Relaxed structures: P21/c La2Si2O7(011) on Pm-3m SrTiO3(110)

1 cell of La2Si2O7(011) on 4 of SrTiO3(110), with [100] along [1-10]; the film is strained by +1.8% and −1.1% in the plane and −0.1% along its normal. The learned potential PET-MAD placed the film on the substrate, for up to three pairs of terminations. DFT then relaxed up to 6 Å on each side of the interface, with the rest of the substrate held and the rest of the film rigid, and the same atoms of each slab alone.

The interface (24 La, 168 O, 24 Si, 28 Sr and 28 Ti atoms), relaxed in r2SCAN+rVV10:
272
Lattice="0 5.5182 0 -15.6079 0 0 0 0 56" pbc="T T F"
O -13.654 4.438 7.397
O -9.752 4.438 7.397
O -5.85 4.438 7.397
O -1.948 4.438 7.397
O -15.606 2.602 8.303
O -11.704 2.602 8.303
O -7.802 2.602 8.303
O -3.9 2.602 8.303
Ti -13.656 3.034 8.426
Ti -9.754 3.034 8.426
Ti -5.852 3.034 8.426
Ti -1.95 3.034 8.426
Sr -11.704 0.075 8.479
Sr -7.802 0.075 8.479
Sr -3.901 0.075 8.479
Sr 0.002 0.075 8.479
O -13.656 1.203 9.716
O -9.754 1.203 9.716
O -5.852 1.203 9.716
O -1.95 1.203 9.716
O -13.658 3.964 9.976
O -9.755 3.964 9.976
O -5.854 3.964 9.976
O -1.952 3.964 9.976
Ti -13.655 0.065 11.203
Ti -9.753 0.065 11.203
Ti -5.851 0.065 11.203
Ti -1.949 0.065 11.203
Sr -11.705 2.793 11.249
Sr -7.803 2.793 11.249
Sr -3.901 2.793 11.249
Sr 0.001 2.793 11.249
O -11.706 5.502 11.211
O -7.804 5.502 11.211
O -3.902 5.502 11.211
O 0 5.502 11.211
O -13.657 1.38 12.596
O -9.755 1.38 12.596
O -5.853 1.38 12.596
O -1.951 1.38 12.596
O -13.657 4.139 12.596
O -9.755 4.139 12.596
O -5.853 4.139 12.596
O -1.951 4.139 12.596
Sr -11.706 0 13.975
Sr -7.804 0 13.975
Sr -3.902 0 13.975
Sr 0 0 13.975
Ti -13.657 2.759 13.975
O -11.706 2.759 13.975
Ti -9.755 2.759 13.975
O -7.804 2.759 13.975
Ti -5.853 2.759 13.975
O -3.902 2.759 13.975
Ti -1.951 2.759 13.975
O 0 2.759 13.975
O -13.657 1.38 15.355
O -9.755 1.38 15.355
O -5.853 1.38 15.355
O -1.951 1.38 15.355
O -13.657 4.139 15.355
O -9.755 4.139 15.355
O -5.853 4.139 15.355
O -1.951 4.139 15.355
Ti -13.657 0 16.735
O -11.706 0 16.735
Ti -9.755 0 16.735
O -7.804 0 16.735
Ti -5.853 0 16.735
O -3.902 0 16.735
Ti -1.951 0 16.735
O 0 0 16.735
Sr -11.706 2.759 16.735
Sr -7.804 2.759 16.735
Sr -3.902 2.759 16.735
Sr 0 2.759 16.735
O -13.657 1.38 18.114
O -9.755 1.38 18.114
O -5.853 1.38 18.114
O -1.951 1.38 18.114
O -13.657 4.139 18.114
O -9.755 4.139 18.114
O -5.853 4.139 18.114
O -1.951 4.139 18.114
Sr -11.706 0 19.494
Sr -7.804 0 19.494
Sr -3.902 0 19.494
Sr 0 0 19.494
Ti -13.657 2.759 19.494
O -11.706 2.759 19.494
Ti -9.755 2.759 19.494
O -7.804 2.759 19.494
Ti -5.853 2.759 19.494
O -3.902 2.759 19.494
Ti -1.951 2.759 19.494
O 0 2.759 19.494
O -13.631 4.18 20.767
O -9.746 4.194 20.79
O -5.862 4.177 20.797
O -1.962 4.152 20.8
O -13.669 1.416 20.94
O -9.733 1.435 20.988
O -5.87 1.427 21.01
O -1.94 1.407 20.951
Sr -11.742 2.75 22.114
Sr -7.798 2.812 22.145
Sr -3.874 2.765 22.14
Sr -0.027 2.759 22.146
O -0.003 5.45 22.202
O -3.901 5.501 22.189
Ti -13.703 0.011 22.257
O -11.695 0.008 22.25
Ti -9.76 0.026 22.294
Ti -5.853 0.021 22.34
Ti -1.996 0.028 22.304
O -7.791 5.454 22.284
O -13.649 3.822 23.324
O -9.864 3.843 23.36
O -5.77 3.805 23.377
O -1.948 3.869 23.403
O -13.709 1.038 23.811
O -1.935 1.081 23.842
O -9.726 0.977 23.951
O -5.822 0.968 23.992
O -7.82 2.665 24.776
Ti -9.756 2.816 24.802
Ti -5.873 2.804 24.841
Ti -13.626 2.857 24.843
O -11.742 2.467 24.938
Ti -1.997 2.883 24.896
O -15.596 2.527 25.14
O -3.867 2.541 25.082
Sr -11.74 5.438 25.078
Sr -15.597 0.092 25.162
Sr -7.815 5.486 25.451
Sr -3.874 5.482 25.698
O -13.695 4.238 25.927
O -9.867 4.032 26.118
O -5.861 4.078 26.124
O -1.827 4.179 26.104
O -7.282 1.886 27.487
O -15.17 0.614 27.711
La -15.444 3.369 27.681
O -7.939 4.938 27.957
O -4.257 5.275 28.105
O -13.405 3.068 28.392
La -5.965 3.651 28.478
La -9.718 3.385 28.586
Si -7.605 0.826 28.686
O -1.346 1.985 28.96
Si -0.443 0.647 29.081
O -4.257 2.265 29.109
O -1.193 4.74 29.098
Si -4.551 0.712 29.378
O -11.474 4.677 29.391
O -6.226 0.553 29.564
O -8.775 1.402 29.592
Si -12.455 3.382 29.621
O -11.375 2.175 29.83
La -2.536 3.453 30.433
O -15.364 0.733 30.608
O -3.92 0.092 30.714
O -8.968 4.136 30.668
O -13.341 3.551 30.97
La -10.418 0.629 31.301
O -6.777 3.305 31.793
Si -0.598 0.74 32.013
O -1.711 1.932 32.044
O -4.163 2.976 32.141
Si -8.393 3.564 32.063
O -1.446 4.876 32.288
Si -12.791 3.478 32.479
O -9.052 2.202 32.667
O -11.741 4.704 32.831
O -11.994 2.111 32.891
Si -5.558 3.265 32.868
La -3.662 0.651 33.009
O -8.705 4.718 33.173
O -15.366 1.105 33.344
O -14.055 3.781 33.411
O -5.491 4.622 33.75
O -5.635 2.033 33.952
La -0.683 3.354 34.142
La -13.372 0.556 34.303
La -10.424 3.41 34.581
La -7.503 0.618 34.742
O -2.549 1.942 34.931
O -2.692 4.871 35.128
O -9.74 0.198 35.47
O -8.427 2.872 35.538
O -15.092 4.772 35.71
La -4.522 3.326 35.877
Si -2.629 0.71 36.032
O -11.802 1.861 35.994
O -14.805 1.849 36.056
O -12.033 4.786 36.083
Si -10.998 0.503 36.426
O -6.684 4.611 36.528
Si -15.393 0.487 36.73
O -3.987 1.026 36.834
Si -7.533 3.249 36.819
O -6.498 2.001 36.943
O -1.369 0.677 37.047
La -13.48 3.374 37.513
O -10.567 0.51 37.988
O -14.608 0.059 38.07
O -4.394 3.889 38.083
O -8.431 3.432 38.164
La -5.524 0.568 38.637
O -2.028 3.259 39.107
O -12.503 1.942 39.209
Si -11.466 0.695 39.332
O -15.017 2.915 39.31
Si -3.611 3.456 39.422
O -12.314 4.852 39.625
Si -8.002 3.439 39.727
O -4.202 2.095 40.094
Si -0.764 3.234 40.118
O -6.966 4.673 40.07
O -7.2 2.082 40.161
La -14.476 0.622 40.278
O -3.912 4.689 40.442
O -10.573 1.076 40.613
O -9.261 3.752 40.68
O -0.698 4.593 41.019
O -0.841 2.004 41.222
La -11.497 3.325 41.411
La -8.579 0.527 41.572
La -5.63 3.381 41.85
La -2.71 0.589 42.011
O -13.364 1.913 42.201
O -13.507 4.842 42.397
O -4.947 0.169 42.739
O -3.634 2.843 42.807
O -10.299 4.743 42.979
La -15.337 3.297 43.146
Si -13.444 0.681 43.301
O -10.011 1.82 43.325
O -7.008 1.832 43.264
O -7.24 4.756 43.353
Si -6.205 0.474 43.695
O -1.907 4.563 43.846
Si -10.616 0.465 43.984
O -14.84 0.928 44.034
O -1.698 1.953 44.129
Si -2.76 3.186 44.115
O -12.2 0.665 44.31
La -8.583 3.376 44.874
O -5.747 0.425 45.24
O -9.918 0.05 45.372
O -3.624 3.245 45.494
O -15.233 3.723 45.452
La -0.795 0.444 45.793
O -12.778 3.278 46.296
O -7.666 1.827 46.449
Si -6.67 0.548 46.584
O -10.165 2.895 46.605
Si -14.367 3.227 46.709
O -7.699 4.824 46.765
Si -3.023 3.205 47.038
O -14.683 1.681 47.154
O -2.33 1.752 47.243
O -2.081 4.536 47.151
La -9.552 0.707 47.44
Si -11.534 3.272 47.355
O -5.672 0.678 47.839
O -14.562 4.249 47.959
O -11.489 4.735 48.081
O -4.086 3.484 48.22
O -11.74 2.054 48.432
La -3.701 0.248 48.466
La -13.381 0.482 48.606

The strained slab of P21/c La2Si2O7(011) alone (24 La, 84 O and 24 Si atoms), relaxed in r2SCAN+rVV10:
132
Lattice="0 5.5182 0 -15.6079 0 0 0 0 34.56" pbc="T T F"
La -15.345 3.788 6.79
O -7.398 2.055 6.995
O -14.856 0.496 7.099
O -7.781 4.814 7.284
O -13.376 3.3 7.456
O -4.393 4.805 7.636
La -9.592 3.25 7.78
Si -7.602 0.751 7.933
O -0.95 2.272 8.098
O -4.123 2.052 8.217
O -1.299 5.036 8.165
Si -0.293 0.8 8.292
La -6.066 3.428 8.389
Si -4.55 0.559 8.605
O -11.368 4.663 8.58
Si -12.412 3.423 8.736
O -6.226 0.665 8.892
O -8.841 1.21 8.859
O -11.416 2.14 8.872
La -2.526 3.509 9.483
O -15.325 0.725 9.842
O -8.988 3.97 9.858
O -3.929 0.053 10.008
O -13.307 3.537 10.096
La -10.48 0.598 10.436
O -6.8 3.295 10.978
Si -0.626 0.747 11.195
O -1.726 1.951 11.166
O -4.237 2.956 11.182
Si -8.424 3.509 11.29
O -1.464 4.875 11.454
Si -12.806 3.47 11.63
O -9.043 2.154 11.926
Si -5.553 3.259 12.038
O -11.758 4.693 11.995
O -12.002 2.108 12.059
La -3.67 0.647 12.176
O -8.714 4.715 12.341
O -15.375 1.102 12.512
O -14.063 3.778 12.579
O -5.499 4.619 12.917
O -5.643 2.03 13.12
La -0.691 3.35 13.309
La -13.38 0.553 13.47
La -10.432 3.406 13.748
La -7.511 0.615 13.909
O -2.557 1.939 14.099
O -2.7 4.868 14.295
O -9.749 0.195 14.637
O -8.436 2.869 14.705
O -15.101 4.769 14.877
La -4.531 3.322 15.045
Si -2.638 0.707 15.199
O -14.813 1.845 15.224
O -11.81 1.857 15.162
O -12.042 4.782 15.251
Si -11.007 0.5 15.593
O -6.692 4.607 15.696
Si -15.402 0.484 15.898
O -3.995 1.023 16.001
Si -7.542 3.246 15.987
O -6.506 1.998 16.11
O -1.377 0.674 16.214
La -13.489 3.37 16.68
O -14.617 0.056 17.238
O -10.575 0.506 17.156
O -8.44 3.429 17.331
O -4.402 3.886 17.25
La -5.532 0.564 17.804
O -2.036 3.256 18.274
O -12.512 1.938 18.376
Si -11.474 0.692 18.499
O -15.026 2.911 18.478
Si -3.619 3.452 18.59
O -12.322 4.849 18.792
Si -8.011 3.436 18.894
O -6.974 4.67 19.237
O -7.209 2.079 19.328
O -4.21 2.091 19.261
Si -0.772 3.231 19.285
La -14.485 0.618 19.446
O -3.921 4.686 19.61
O -10.582 1.073 19.781
O -9.27 3.748 19.848
O -0.706 4.59 20.186
O -0.85 2.001 20.389
La -11.506 3.321 20.578
La -8.587 0.524 20.74
La -5.639 3.377 21.017
La -2.718 0.586 21.178
O -13.372 1.91 21.368
O -13.515 4.838 21.564
O -4.955 0.166 21.907
O -3.643 2.84 21.974
O -10.307 4.74 22.147
La -15.345 3.293 22.314
O -7.017 1.828 22.431
Si -13.452 0.677 22.468
O -10.02 1.816 22.493
O -7.248 4.753 22.52
Si -6.213 0.471 22.862
O -1.916 4.56 23.013
Si -10.625 0.462 23.151
O -14.849 0.925 23.202
O -1.706 1.95 23.296
Si -2.769 3.183 23.283
O -12.208 0.661 23.477
La -8.592 3.373 24.042
O -5.755 0.422 24.407
O -9.927 0.046 24.539
O -15.241 3.719 24.619
O -3.633 3.241 24.661
La -0.804 0.441 24.961
O -12.787 3.275 25.464
O -7.674 1.824 25.617
Si -6.679 0.544 25.751
O -10.173 2.892 25.772
Si -14.376 3.224 25.876
O -7.707 4.821 25.933
Si -3.032 3.202 26.205
O -14.691 1.678 26.321
O -2.089 4.533 26.319
O -2.338 1.749 26.411
Si -11.542 3.268 26.522
La -9.56 0.703 26.607
O -5.681 0.675 27.006
O -14.571 4.246 27.127
O -11.498 4.732 27.249
O -4.095 3.481 27.387
La -3.709 0.244 27.634
O -11.749 2.05 27.6
La -13.39 0.479 27.774
